Relaxed crystal structures

BeB2 (P-3m1), relaxed in r2SCAN:
{"group": "P-3m1", "cell": {"a": 3.029, "c": 5.505}, "sites": [["Be", "2d", "1/3", "2/3", 0.8583], ["B", "2d", "1/3", "2/3", 0.2599], ["B", "2c", 0, 0, 0.3278]]}

NbB2 (P-3m1), relaxed in r2SCAN:
{"group": "P-3m1", "cell": {"a": 3.072, "c": 14.585}, "sites": [["Nb", "2d", "2/3", "1/3", 0.0856], ["Nb", "2d", "2/3", "1/3", 0.3116], ["B", "2d", "1/3", "2/3", 0.1951], ["B", "2c", 0, 0, 0.1963], ["B", "2d", "1/3", "2/3", 0.416], ["B", "2c", 0, 0, 0.4348]]}

NbB2 (C2/m), relaxed in r2SCAN:
{"group": "C2/m", "cell": {"a": 5.374, "b": 3.097, "c": 14.059, "beta": 94.9}, "sites": [["Nb", "4i", 0.3621, 0, 0.0886], ["Nb", "4i", 0.413, 0, 0.3193], ["B", "4i", 0.719, 0, 0.2011], ["B", "4i", 0.0531, 0, 0.1999], ["B", "4i", 0.7631, 0, 0.4383], ["B", "4i", 0.0885, 0, 0.4407]]}

NbB2 (P-3m1), relaxed in PBEsol:
{"group": "P-3m1", "cell": {"a": 3.063, "c": 14.433}, "sites": [["Nb", "2d", "2/3", "1/3", 0.0858], ["Nb", "2d", "2/3", "1/3", 0.3116], ["B", "2d", "1/3", "2/3", 0.1951], ["B", "2c", 0, 0, 0.1963], ["B", "2d", "1/3", "2/3", 0.4169], ["B", "2c", 0, 0, 0.4347]]}

NbB2 (C2/m), relaxed in r2SCAN:
{"group": "C2/m", "cell": {"a": 5.38, "b": 3.103, "c": 40.516, "beta": 91.78}, "sites": [["Nb", "4i", 0.3421, 0, 0.0304], ["Nb", "4i", 0.3605, 0, 0.1107], ["Nb", "4i", 0.3797, 0, 0.1923], ["Nb", "4i", 0.3991, 0, 0.2742], ["Nb", "4i", 0.4187, 0, 0.3558], ["Nb", "4i", 0.4382, 0, 0.4371], ["B", "4i", 0.6842, 0, 0.0693], ["B", "4i", 0.0175, 0, 0.0686], ["B", "4i", 0.7032, 0, 0.151], ["B", "4i", 0.0369, 0, 0.1512], ["B", "4i", 0.7225, 0, 0.2332], ["B", "4i", 0.056, 0, 0.2332], ["B", "4i", 0.7419, 0, 0.3152], ["B", "4i", 0.0757, 0, 0.3151], ["B", "4i", 0.7606, 0, 0.3968], ["B", "4i", 0.0951, 0, 0.397], ["B", "4i", 0.7717, 0, 0.4789], ["B", "4i", 0.0968, 0, 0.4795]]}

TiB2 (C2/m), relaxed in r2SCAN:
{"group": "C2/m", "cell": {"a": 5.26, "b": 3.02, "c": 13.782, "beta": 95.1}, "sites": [["Ti", "4i", 0.3572, 0, 0.0889], ["Ti", "4i", 0.4123, 0, 0.3205], ["B", "4i", 0.717, 0, 0.203], ["B", "4i", 0.0497, 0, 0.2025], ["B", "4i", 0.7569, 0, 0.4375], ["B", "4i", 0.0853, 0, 0.4374]]}

TiB2 (P-3m1), relaxed in r2SCAN:
{"group": "P-3m1", "cell": {"a": 3.03, "c": 14.009}, "sites": [["Ti", "2d", "2/3", "1/3", 0.0865], ["Ti", "2d", "2/3", "1/3", 0.3158], ["B", "2d", "1/3", "2/3", 0.1978], ["B", "2c", 0, 0, 0.1979], ["B", "2d", "1/3", "2/3", 0.4147], ["B", "2c", 0, 0, 0.4333]]}

VB2 (C2/m), relaxed in r2SCAN:
{"group": "C2/m", "cell": {"a": 5.177, "b": 2.981, "c": 36.885, "beta": 91.49}, "sites": [["V", "4i", 0.3726, 0, 0.0291], ["V", "4i", 0.3808, 0, 0.1097], ["V", "4i", 0.397, 0, 0.191], ["V", "4i", 0.4122, 0, 0.2726], ["V", "4i", 0.4273, 0, 0.3542], ["V", "4i", 0.4431, 0, 0.4351], ["B", "4i", 0.7081, 0, 0.0678], ["B", "4i", 0.0417, 0, 0.0673], ["B", "4i", 0.7226, 0, 0.1498], ["B", "4i", 0.056, 0, 0.1499], ["B", "4i", 0.738, 0, 0.2317], ["B", "4i", 0.0711, 0, 0.2317], ["B", "4i", 0.7531, 0, 0.3136], ["B", "4i", 0.0864, 0, 0.3136], ["B", "4i", 0.7677, 0, 0.3952], ["B", "4i", 0.1012, 0, 0.3952], ["B", "4i", 0.7724, 0, 0.4769], ["B", "4i", 0.0982, 0, 0.4773]]}

MoB2 (C2/m), relaxed in r2SCAN:
{"group": "C2/m", "cell": {"a": 5.175, "b": 2.953, "c": 14.958, "beta": 95.16}, "sites": [["Mo", "4i", 0.6719, 0, 0.0796], ["Mo", "4i", 0.4088, 0, 0.3343], ["B", "4i", 0.3683, 0, 0.1839], ["B", "4i", 0.7112, 0, 0.225], ["B", "4i", 0.7654, 0, 0.4397], ["B", "4i", 0.0923, 0, 0.4442]]}

VB2 (R-3m), relaxed in r2SCAN:
{"group": "R-3m", "cell": {"a": 2.932, "c": 20.017}, "sites": [["V", "6c", 0, 0, 0.0746], ["B", "6c", 0, 0, 0.1812], ["B", "6c", 0, 0, 0.3346]]}
